Relaxed structures from a DFT study of these cases:
- Al on Ga's site with added H near the interface of amorphous HfO2 on amorphous InGa3Zn2O8
- Al on Ga's site near the interface of amorphous HfO2 on amorphous InGa3Zn2O8

They can include metastable forms and reference structures, such as a clean host or a free molecule. Learned potentials proposed many of the starting structures, and made any amorphous part.

A periodic cell (AlGa29HHf40In10O160Zn20, charge +1), relaxed in r2SCAN:
261
Lattice="11 0 0 0 11 0 0 0 25.96" pbc="T T T"
O 6.284 8.378 0.004
Ga 0.857 4.837 0.193
O 0.624 1.323 0.378
Ga 1.805 9.348 0.549
O 4.513 5.726 0.725
O 4.281 10.978 0.658
O 0.518 8.052 0.825
O 3.442 8.445 0.905
Zn 4.763 1.88 0.979
O 10.265 5.824 0.954
In 9.73 2.422 1.089
O 7.686 9.952 1.323
Zn 7.274 0.842 1.717
O 1.825 5.497 1.679
O 7.176 5.85 1.707
Zn 7.075 7.956 1.781
In 9.78 9.801 1.826
O 1.037 10.357 1.94
Ga 1.4 1.281 2.128
O 6.209 2.61 2.138
Zn 5.702 4.565 2.07
Ga 4.495 9.761 2.088
O 3.154 2.014 2.179
Ga 0.502 6.765 2.271
O 9.026 7.772 2.335
O 0.587 3.019 2.384
In 3.46 6.753 2.449
O 9.333 0.846 2.471
O 8.891 3.708 2.549
Ga 8.894 5.594 2.523
Zn 2.626 3.829 2.697
O 5.223 8.062 2.85
O 5.767 0.043 2.992
O 1.707 7.841 3.162
O 4.237 4.892 3.374
O 3.341 10.148 3.479
Zn 7.542 2.861 3.614
O 10.588 5.784 3.563
Zn 4.05 0.996 3.697
Ga 1.502 9.648 3.733
Ga 0.165 4.056 3.887
O 10.306 9.625 3.989
O 1.17 0.74 4.072
O 8.178 6.03 4.291
In 10.083 0.78 4.501
In 9.058 7.934 4.488
Ga 6.744 10.628 4.473
O 1.9 4.248 4.571
Ga 5.439 7.859 4.697
O 7.094 8.86 4.695
O 8.023 0.945 4.946
O 3.463 6.886 4.886
O 10.234 2.949 5.029
O 6.619 3.524 5.117
Ga 3.467 5.036 5.162
O 3.692 1.927 5.281
Ga 7.215 5.168 5.546
O 1.624 9.321 5.604
O 5.882 6.403 5.697
O 5.885 0.21 5.999
In 1.907 1.207 6.02
Ga 2.753 8.015 6.131
Zn 5.064 2.874 6.169
O 4.572 8.681 6.34
O 9.734 7.887 6.46
O 10.808 0.307 6.574
Zn 0.013 9.304 6.687
Ga 7.456 1.099 6.765
Ga 10.449 3.373 6.795
O 4.073 4.497 6.84
Ga 4.743 10.363 7.122
O 1.062 2.634 7.307
O 10.537 5.125 7.282
O 7.927 5.182 7.282
Zn 5.65 7.229 7.374
O 3.04 10.999 7.42
O 6.306 2.3 7.587
O 9.089 2.299 7.575
Ga 9.145 6.58 7.606
O 2.031 7.428 7.724
O 8.302 10.748 7.81
Ga 9.923 0.619 8.22
Zn 0.945 5.856 8.245
O 7.396 7.634 8.23
In 7.688 3.585 8.667
O 0.404 9.786 8.678
O 5.756 10.369 8.656
Ga 4.205 4.648 8.764
O 4.548 6.635 8.837
Ga 7.463 9.403 8.859
Ga 2.2 10.312 8.913
Zn 1.771 2.626 9.011
Zn 5.446 1.526 9.199
O 3.778 2.847 9.162
O 10.209 6.872 9.213
Ga 2.851 7.359 9.462
O 6.011 4.612 9.614
O 2.375 5.443 9.58
O 3.452 9.147 9.62
O 1.943 0.754 9.98
Ga 10.755 8.645 10.024
O 9.894 0.981 10.059
O 7.155 2.045 10.095
In 6.36 6.643 10.091
O 8.979 9.282 10.145
O 8.873 4.132 10.434
O 6.449 8.802 10.492
Ga 4.9 9.882 10.627
Ga 9.556 5.845 10.672
O 1.351 7.799 10.664
O 4.833 0.689 10.829
O 1.16 3.125 10.758
Ga 8.279 0.923 11.016
Zn 0.481 0.402 11.148
In 3.295 2.005 11.209
O 8.121 6.801 11.193
Ga 1.845 4.806 11.39
Zn 7.185 3.501 11.521
O 4.822 6.717 11.629
O 3.548 4.046 11.686
O 10.984 5.3 11.674
Ga 7.985 8.747 11.673
O 0.164 9.562 11.906
In 10.272 3.14 11.999
H 4.662 7.629 12.023
O 7.654 10.667 12.206
O 4.543 9.227 12.369
O 8.315 2.118 12.499
Ga 4.68 5.131 12.539
Al 1.121 8.008 12.497
O 10.964 1.292 12.806
O 2.1 6.373 12.806
O 2.804 0.919 12.92
O 6.231 4.26 12.924
O 1.31 3.721 13.327
O 10.644 7.4 13.356
O 7.702 8.265 13.39
Zn 3.353 10.178 13.546
Zn 10.396 10.379 13.476
Zn 5.969 8.987 13.668
O 9.73 4.196 13.8
Hf 0.284 5.518 13.861
O 2.082 8.633 13.979
Hf 7.467 0.884 14.065
Hf 1.54 1.93 14.091
O 4.317 5.316 14.367
Zn 8.982 7.448 14.57
O 5.759 2.05 14.682
Hf 3.193 6.994 14.711
O 8.952 10.72 14.719
Hf 5.764 4.06 15.023
O 4.926 8.013 15
O 0.569 10.843 15.043
O 6.147 10.527 15.108
O 8.485 2.167 15.343
O 1.686 5.708 15.361
O 3.03 2.447 15.468
O 3.334 10.569 15.485
O 7.352 5.08 15.576
O 10.09 5.981 15.591
O 0.391 2.237 15.747
Hf 9.164 4.109 15.8
Hf 9.958 0.871 16.113
Hf 4.56 1.037 16.065
O 7.952 7.898 16.174
Hf 1.573 9.498 16.162
Hf 6.163 8.841 16.542
O 2.7 7.714 16.599
O 0.001 8.137 16.685
O 5.407 3.932 16.988
O 10.967 4.156 17.046
Hf 1.83 3.03 17.137
Hf 0.703 6.236 17.081
O 10.142 10.4 17.494
O 5.91 1.165 17.564
O 5.475 7.164 17.553
O 8.451 4.276 17.704
Hf 9.156 8.511 17.744
Hf 6.875 5.622 17.805
O 9.516 1.843 17.885
O 3.491 1.895 17.858
O 7.511 9.729 17.914
O 2.155 10.156 17.874
O 2.189 4.855 18.011
O 4.952 9.677 18.005
O 1.046 1.84 18.549
Hf 3.663 8.074 18.466
O 8.239 6.86 18.677
Hf 5.27 2.84 18.778
Hf 10.067 3.657 18.898
O 10.749 5.783 18.898
O 1.643 7.532 18.977
Hf 6.393 10.95 19.239
Hf 10.043 0.423 19.263
Hf 2.655 0.539 19.317
O 6.069 4.761 19.394
O 10.133 8.459 19.545
O 3.828 6.462 19.683
O 6.909 2.088 19.759
Hf 1.767 5.634 19.931
O 4.612 0.94 19.974
O 3.216 9.428 20.097
O 8.347 10.819 20.141
O 8.845 4.529 20.246
O 0.763 10.809 20.161
O 0.715 3.919 20.328
O 4.189 3.441 20.416
Hf 9.459 6.504 20.446
O 9.847 2.095 20.459
Hf 0.962 8.792 20.532
O 6.128 9.756 20.944
O 2.347 1.629 21.13
Hf 4.736 5.316 21.184
Hf 7.613 3.245 21.27
O 0.406 6.801 21.265
O 8.05 7.691 21.311
Hf 0.54 2.305 21.544
O 2.651 5.588 21.748
Hf 8.096 9.629 21.821
Hf 4.354 9.044 21.87
O 10.272 9.484 21.932
Hf 4.2 2.014 21.999
O 6.639 4.894 21.962
O 5.29 7.178 22.011
O 2.273 8.438 22.163
O 6.223 2.13 22.48
O 9.138 5.715 22.456
O 4.204 10.965 22.512
O 8.694 2.817 22.928
O 4.24 3.971 22.893
Hf 7.236 6.67 22.939
O 0.466 3.486 23.133
Hf 1.62 6.755 23.085
O 0.422 0.936 23.228
O 7.205 8.695 23.497
O 8.665 10.761 23.497
Hf 10.659 10.151 23.751
Hf 9.638 4.388 23.878
O 3.161 1.717 24.017
O 0.309 8.196 23.964
O 4.277 8.922 24.01
Hf 7.099 2.187 24.394
O 3.098 6.354 24.403
O 0.306 5.785 24.52
O 5.791 5.954 24.456
Hf 3.915 10.861 24.553
O 6.059 0.301 24.673
Hf 1.26 2.178 24.667
O 8.478 6.543 24.723
Hf 4.136 4.471 24.787
O 1.911 10.285 24.948
O 8.014 3.915 25.056
Hf 7.487 9.954 25.156
Hf 4.631 7.449 25.35
O 5.415 2.989 25.392
Hf 10.179 7.35 25.4
O 10.66 3.489 25.526
O 2.323 3.817 25.475
O 9.592 9.407 25.512
Zn 7.191 5.472 25.808
O 8.193 1.268 25.883

A periodic cell (AlGa29HHf40In10O160Zn20, net moment 1 μB), relaxed in r2SCAN:
261
Lattice="11 0 0 0 11 0 0 0 25.96" pbc="T T T"
Ga 0.861 4.836 0.197
O 0.63 1.324 0.368
Ga 1.815 9.345 0.546
O 4.515 5.727 0.715
O 4.28 10.979 0.651
O 0.553 8.025 0.796
O 10.268 5.821 0.947
O 3.455 8.448 0.902
Zn 4.767 1.88 0.984
In 9.729 2.43 1.088
O 7.685 9.956 1.315
Zn 7.279 0.847 1.718
O 1.831 5.497 1.679
O 7.175 5.858 1.703
Zn 7.078 7.963 1.786
In 9.779 9.811 1.827
O 1.031 10.352 1.926
Ga 1.398 1.284 2.123
O 6.219 2.608 2.13
Zn 5.717 4.562 2.091
Ga 4.499 9.765 2.09
O 3.153 2.018 2.168
Ga 0.504 6.767 2.267
O 9.039 7.78 2.32
O 0.584 3.028 2.371
O 9.332 0.853 2.465
O 8.885 3.712 2.545
Ga 8.891 5.596 2.523
In 3.466 6.758 2.458
Zn 2.633 3.83 2.697
O 5.23 8.067 2.852
O 5.763 0.046 2.985
O 1.704 7.849 3.154
O 4.24 4.893 3.37
O 3.336 10.157 3.47
Zn 7.556 2.838 3.628
O 10.585 5.789 3.558
Zn 4.05 1.002 3.696
Ga 1.497 9.656 3.731
Ga 0.163 4.06 3.881
O 10.312 9.633 3.984
O 1.171 0.751 4.054
O 8.162 6.047 4.276
In 10.082 0.785 4.504
In 9.062 7.941 4.488
Ga 6.746 10.641 4.469
O 1.898 4.251 4.562
Ga 5.45 7.869 4.709
O 7.101 8.874 4.687
O 8.013 0.977 4.929
O 3.466 6.886 4.871
O 10.228 2.955 5.02
O 6.601 3.548 5.094
Ga 3.465 5.037 5.163
O 3.696 1.966 5.26
Ga 7.212 5.181 5.543
O 1.623 9.323 5.599
O 5.885 6.422 5.723
O 5.885 0.221 5.995
In 1.907 1.255 6.007
Ga 2.752 8.015 6.117
Zn 5.066 2.901 6.167
O 4.569 8.681 6.347
O 9.725 7.904 6.463
O 10.815 0.326 6.57
Zn 0.007 9.319 6.678
Ga 7.456 1.117 6.764
Ga 10.431 3.388 6.788
O 4.067 4.521 6.854
Ga 4.733 10.374 7.105
O 1.06 2.676 7.302
O 10.522 5.146 7.253
O 7.925 5.182 7.273
O 3.041 0.038 7.406
Zn 5.645 7.222 7.418
O 6.301 2.319 7.582
O 9.08 2.309 7.574
Ga 9.132 6.593 7.61
O 2.029 7.409 7.703
O 8.302 10.757 7.801
Ga 9.921 0.633 8.218
Zn 0.947 5.831 8.218
O 7.403 7.622 8.247
O 5.76 10.354 8.64
In 7.685 3.607 8.675
O 0.402 9.782 8.671
Ga 4.194 4.655 8.78
Ga 7.495 9.391 8.847
O 4.544 6.657 8.916
Ga 2.185 10.335 8.882
Zn 1.749 2.624 9.016
Zn 5.431 1.605 9.203
O 3.758 2.851 9.167
O 10.223 6.87 9.216
Ga 2.823 7.372 9.435
O 5.995 4.61 9.625
O 2.36 5.443 9.577
O 3.441 9.163 9.574
O 1.938 0.751 9.99
Ga 10.757 8.632 10.012
O 9.901 0.997 10.064
O 7.162 2.05 10.094
O 8.991 9.304 10.136
In 6.34 6.635 10.18
O 8.872 4.137 10.454
O 6.459 8.821 10.504
Ga 4.941 9.933 10.457
Ga 9.559 5.849 10.676
O 1.37 7.812 10.676
O 4.848 0.707 10.818
O 1.158 3.121 10.774
Ga 8.283 0.923 11.017
Zn 0.469 0.373 11.144
In 3.284 1.993 11.216
O 8.15 6.836 11.206
Ga 1.842 4.809 11.381
Zn 7.213 3.475 11.548
O 3.543 4.046 11.677
O 10.985 5.299 11.688
Ga 8.005 8.801 11.681
O 5.086 6.744 11.927
O 0.14 9.543 11.917
In 10.272 3.111 11.997
H 4.101 8.403 12.062
O 7.677 10.665 12.216
O 4.454 9.288 12.261
O 8.329 2.091 12.514
Ga 4.724 5.076 12.522
Al 1.112 8.007 12.505
O 10.996 1.272 12.817
O 2.096 6.361 12.809
O 2.854 0.919 12.954
O 6.239 4.165 12.972
O 1.316 3.706 13.348
Zn 5.913 7.871 13.329
O 10.667 7.394 13.398
O 7.735 8.259 13.401
Zn 10.392 10.388 13.481
Zn 3.4 10.185 13.626
O 9.722 4.17 13.803
Hf 0.268 5.486 13.86
O 2.117 8.623 13.952
Hf 7.429 0.81 14.086
Hf 1.564 1.919 14.105
O 4.296 5.264 14.371
Zn 9.039 7.473 14.589
O 5.736 2.026 14.698
Hf 3.157 6.929 14.691
O 8.941 10.683 14.736
O 4.912 7.975 14.929
Hf 5.728 4.017 15.042
O 0.557 10.805 15.055
O 6.123 10.607 15.249
O 8.472 2.136 15.344
O 1.667 5.675 15.363
O 3.04 2.428 15.498
O 3.323 10.544 15.528
O 7.319 5.066 15.575
O 10.076 5.952 15.597
O 0.409 2.196 15.761
Hf 9.125 4.09 15.794
Hf 9.949 0.855 16.113
Hf 4.602 0.986 16.104
O 7.952 7.903 16.151
Hf 1.568 9.473 16.175
Hf 6.167 8.88 16.445
O 2.705 7.699 16.576
O 10.984 8.112 16.683
O 5.399 3.937 17.02
O 10.952 4.126 17.043
Hf 0.678 6.206 17.08
Hf 1.83 2.995 17.15
O 5.467 7.181 17.519
O 10.128 10.387 17.502
O 5.939 1.198 17.605
O 8.432 4.274 17.703
Hf 9.132 8.503 17.747
Hf 6.846 5.627 17.797
O 9.511 1.833 17.886
O 3.491 1.877 17.892
O 4.938 9.705 17.935
O 7.488 9.71 17.901
O 2.133 10.123 17.893
O 2.18 4.836 18.004
Hf 3.681 8.073 18.435
O 1.036 1.797 18.559
O 8.228 6.853 18.671
Hf 5.273 2.842 18.799
Hf 10.05 3.648 18.892
O 10.742 5.77 18.893
O 1.65 7.516 18.964
Hf 6.404 10.947 19.233
Hf 10.067 0.422 19.261
Hf 2.668 0.516 19.331
O 6.061 4.775 19.404
O 10.135 8.442 19.538
O 3.834 6.46 19.672
O 6.916 2.092 19.786
Hf 1.776 5.626 19.92
O 4.624 0.932 19.991
O 3.244 9.417 20.084
O 8.359 10.806 20.122
O 8.839 4.526 20.243
O 0.773 10.791 20.177
O 0.717 3.91 20.312
O 4.184 3.44 20.427
Hf 9.458 6.497 20.44
O 9.846 2.09 20.464
Hf 0.968 8.774 20.515
O 6.137 9.749 20.939
O 2.352 1.623 21.129
Hf 4.74 5.318 21.181
Hf 7.622 3.244 21.285
O 0.41 6.79 21.254
O 8.051 7.684 21.303
Hf 0.544 2.307 21.539
O 2.654 5.583 21.739
Hf 8.107 9.623 21.813
Hf 4.362 9.04 21.864
O 10.272 9.473 21.925
Hf 4.204 2.012 22.006
O 6.641 4.891 21.967
O 5.296 7.177 22.007
O 2.279 8.43 22.147
O 9.143 5.708 22.445
O 6.225 2.13 22.489
O 4.207 10.96 22.509
O 8.698 2.818 22.944
O 4.244 3.973 22.898
Hf 7.242 6.666 22.937
O 0.465 3.488 23.126
Hf 1.625 6.75 23.079
O 0.424 0.935 23.222
O 7.223 8.689 23.493
O 8.673 10.757 23.488
Hf 10.666 10.146 23.742
Hf 9.636 4.397 23.89
O 0.308 8.188 23.949
O 3.162 1.712 24.011
O 4.284 8.918 24.006
Hf 7.1 2.186 24.401
O 3.106 6.358 24.392
O 0.312 5.783 24.515
O 5.8 5.955 24.451
Hf 3.915 10.855 24.552
O 6.062 0.296 24.666
Hf 1.261 2.181 24.661
O 8.495 6.514 24.712
Hf 4.141 4.474 24.791
O 1.913 10.275 24.937
O 8.018 3.908 25.073
Hf 7.495 9.957 25.153
O 5.415 2.986 25.387
Hf 4.639 7.449 25.353
Hf 10.187 7.351 25.398
O 10.665 3.488 25.521
O 2.325 3.819 25.467
O 9.601 9.402 25.505
Zn 7.189 5.471 25.81
O 8.201 1.254 25.87
O 6.299 8.372 25.953

A periodic cell (AlGa29HHf40In10O160Zn20, net moment 1 μB), relaxed in r2SCAN:
261
Lattice="11 0 0 0 11 0 0 0 25.96" pbc="T T T"
Ga 0.846 4.831 0.195
O 0.617 1.319 0.363
Ga 1.802 9.336 0.54
O 4.27 10.976 0.642
O 4.506 5.719 0.705
O 0.557 8.002 0.781
O 10.253 5.812 0.946
O 3.446 8.443 0.892
Zn 4.755 1.877 0.98
In 9.715 2.424 1.083
O 7.668 9.954 1.315
Zn 7.264 0.845 1.717
O 1.82 5.487 1.676
O 7.166 5.854 1.7
Zn 7.07 7.957 1.783
In 9.763 9.811 1.827
O 1.013 10.342 1.916
Ga 1.384 1.276 2.121
O 6.206 2.603 2.126
Zn 5.71 4.558 2.092
Ga 4.488 9.76 2.081
O 3.14 2.01 2.163
Ga 0.493 6.758 2.263
O 9.035 7.776 2.31
O 0.57 3.019 2.369
O 9.317 0.851 2.462
O 8.867 3.703 2.537
Ga 8.883 5.584 2.52
In 3.451 6.752 2.451
Zn 2.625 3.823 2.693
O 5.216 8.06 2.838
O 5.748 0.04 2.983
O 1.691 7.842 3.147
O 4.231 4.893 3.363
O 3.318 10.147 3.455
Zn 7.546 2.827 3.627
O 10.578 5.778 3.553
Zn 4.032 0.99 3.692
Ga 1.481 9.647 3.725
Ga 0.162 4.051 3.882
O 1.16 0.74 4.049
O 10.302 9.628 3.979
O 8.161 6.038 4.272
In 10.074 0.782 4.504
In 9.056 7.935 4.481
Ga 6.733 10.633 4.467
O 1.897 4.245 4.555
Ga 5.436 7.866 4.691
O 7.092 8.864 4.67
O 8.005 0.967 4.927
O 3.445 6.884 4.875
O 10.219 2.953 5.021
O 6.591 3.537 5.09
Ga 3.462 5.035 5.16
O 3.684 1.928 5.27
Ga 7.203 5.171 5.534
O 1.615 9.321 5.596
O 5.869 6.407 5.688
O 5.883 0.203 6
In 1.898 1.206 6.016
Ga 2.744 8.015 6.128
Zn 5.056 2.875 6.162
O 4.565 8.682 6.332
O 9.726 7.893 6.454
O 10.804 0.314 6.568
Zn 0.005 9.309 6.687
Ga 7.452 1.101 6.764
Ga 10.44 3.376 6.791
O 4.062 4.495 6.84
Ga 4.736 10.361 7.124
O 1.065 2.656 7.294
O 10.526 5.136 7.261
O 7.91 5.186 7.271
O 3.033 0 7.421
Zn 5.643 7.23 7.372
O 6.297 2.303 7.579
O 9.085 2.3 7.575
Ga 9.136 6.58 7.597
O 2.023 7.434 7.726
O 8.299 10.749 7.81
Ga 9.921 0.62 8.228
Zn 0.942 5.853 8.228
O 7.388 7.636 8.232
In 7.68 3.588 8.659
O 0.389 9.793 8.681
O 5.747 10.371 8.663
Ga 4.197 4.643 8.764
O 4.541 6.63 8.839
Ga 7.458 9.407 8.862
Ga 2.191 10.311 8.912
Zn 1.755 2.615 9.007
Zn 5.434 1.52 9.193
O 3.767 2.84 9.165
O 10.203 6.871 9.21
Ga 2.843 7.358 9.464
O 6.003 4.602 9.636
O 2.362 5.443 9.58
O 3.443 9.146 9.626
O 1.936 0.75 9.99
Ga 10.746 8.637 10.019
O 9.879 0.99 10.076
O 7.144 2.041 10.087
In 6.359 6.641 10.086
O 8.972 9.285 10.158
O 8.867 4.13 10.442
O 6.44 8.8 10.501
Ga 4.893 9.882 10.625
Ga 9.551 5.846 10.666
O 1.342 7.804 10.674
O 4.837 0.689 10.844
O 1.143 3.12 10.758
Ga 8.254 0.914 11.018
Zn 0.465 0.4 11.151
In 3.292 2 11.204
O 8.117 6.798 11.204
Ga 1.83 4.801 11.374
Zn 7.153 3.5 11.5
O 4.822 6.717 11.636
O 3.532 4.046 11.69
O 10.981 5.305 11.678
Ga 7.976 8.738 11.678
O 0.163 9.57 11.925
In 10.244 3.133 11.978
H 4.652 7.627 12.027
O 7.638 10.662 12.223
O 4.523 9.228 12.372
O 8.283 2.115 12.504
Ga 4.67 5.129 12.534
Al 1.111 8.017 12.503
O 10.95 1.3 12.818
O 2.095 6.388 12.82
O 2.797 0.928 12.929
O 6.217 4.252 12.927
O 1.314 3.732 13.331
O 10.637 7.404 13.368
O 7.686 8.262 13.399
Zn 3.336 10.182 13.543
Zn 10.38 10.383 13.48
Zn 5.952 8.987 13.662
O 9.729 4.189 13.798
Hf 0.277 5.518 13.854
O 2.068 8.64 13.997
Hf 7.454 0.884 14.062
Hf 1.526 1.944 14.081
O 4.306 5.312 14.369
Zn 8.974 7.45 14.567
O 5.746 2.046 14.682
Hf 3.181 6.988 14.705
O 8.936 10.719 14.726
Hf 5.754 4.057 15.015
O 4.914 8.009 15.002
O 6.13 10.525 15.114
O 0.548 10.834 15.055
O 8.476 2.168 15.344
O 1.677 5.703 15.362
O 3.02 2.447 15.473
O 3.325 10.568 15.488
O 7.341 5.079 15.572
O 10.081 5.98 15.591
O 0.384 2.232 15.747
Hf 9.155 4.109 15.791
Hf 9.947 0.87 16.112
Hf 4.55 1.035 16.062
O 7.941 7.894 16.175
Hf 1.568 9.493 16.154
Hf 6.153 8.838 16.536
O 2.688 7.704 16.6
O 10.99 8.136 16.686
O 5.401 3.926 16.986
O 10.957 4.152 17.043
Hf 1.82 3.024 17.135
Hf 0.693 6.235 17.075
O 10.121 10.399 17.499
O 5.899 1.16 17.564
O 5.464 7.16 17.551
O 8.441 4.273 17.697
Hf 9.145 8.509 17.743
Hf 6.864 5.617 17.799
O 9.505 1.84 17.888
O 3.48 1.893 17.861
O 7.498 9.724 17.915
O 2.149 10.148 17.872
O 2.18 4.851 18.008
O 4.942 9.671 18.005
O 1.034 1.83 18.546
Hf 3.653 8.07 18.461
O 8.228 6.855 18.673
Hf 5.261 2.836 18.774
Hf 10.055 3.654 18.892
O 10.739 5.78 18.892
O 1.632 7.529 18.976
Hf 6.384 10.946 19.239
Hf 10.036 0.422 19.263
Hf 2.646 0.532 19.314
O 6.056 4.759 19.388
O 10.123 8.454 19.543
O 3.816 6.458 19.681
O 6.9 2.083 19.755
Hf 1.757 5.631 19.926
O 4.603 0.935 19.972
O 3.206 9.422 20.096
O 8.338 10.817 20.139
O 8.83 4.524 20.235
O 0.756 10.803 20.157
O 0.704 3.916 20.319
O 4.18 3.437 20.412
Hf 9.45 6.498 20.439
O 9.833 2.094 20.461
Hf 0.953 8.787 20.531
O 6.122 9.753 20.946
O 2.336 1.63 21.124
Hf 4.726 5.311 21.182
Hf 7.607 3.239 21.267
O 0.397 6.795 21.259
O 8.042 7.686 21.301
Hf 0.528 2.307 21.541
O 2.639 5.58 21.743
Hf 8.095 9.622 21.818
Hf 4.345 9.039 21.867
O 10.268 9.484 21.925
Hf 4.189 2.011 21.997
O 6.631 4.887 21.955
O 5.285 7.174 22.003
O 2.264 8.43 22.161
O 9.131 5.706 22.437
O 6.213 2.123 22.469
O 4.188 10.96 22.502
O 8.68 2.822 22.931
O 4.233 3.969 22.889
Hf 7.232 6.661 22.932
O 0.45 3.489 23.125
Hf 1.609 6.745 23.084
O 0.412 0.934 23.22
O 7.219 8.682 23.496
O 8.664 10.755 23.492
Hf 10.658 10.145 23.75
Hf 9.617 4.398 23.888
O 0.284 8.183 23.946
O 3.147 1.711 24.006
O 4.277 8.918 24.002
Hf 7.087 2.178 24.389
O 5.79 5.948 24.443
O 3.096 6.355 24.388
O 0.297 5.779 24.515
Hf 3.9 10.855 24.546
O 6.048 0.29 24.653
Hf 1.247 2.181 24.659
O 8.486 6.492 24.706
Hf 4.129 4.47 24.788
O 1.897 10.267 24.93
O 8.003 3.896 25.071
Hf 7.482 9.958 25.155
Hf 4.631 7.444 25.348
O 5.403 2.978 25.376
Hf 10.169 7.346 25.4
O 10.65 3.483 25.517
O 2.313 3.818 25.463
O 9.59 9.398 25.51
Zn 7.174 5.459 25.807
O 8.183 1.244 25.863
O 6.291 8.366 25.949
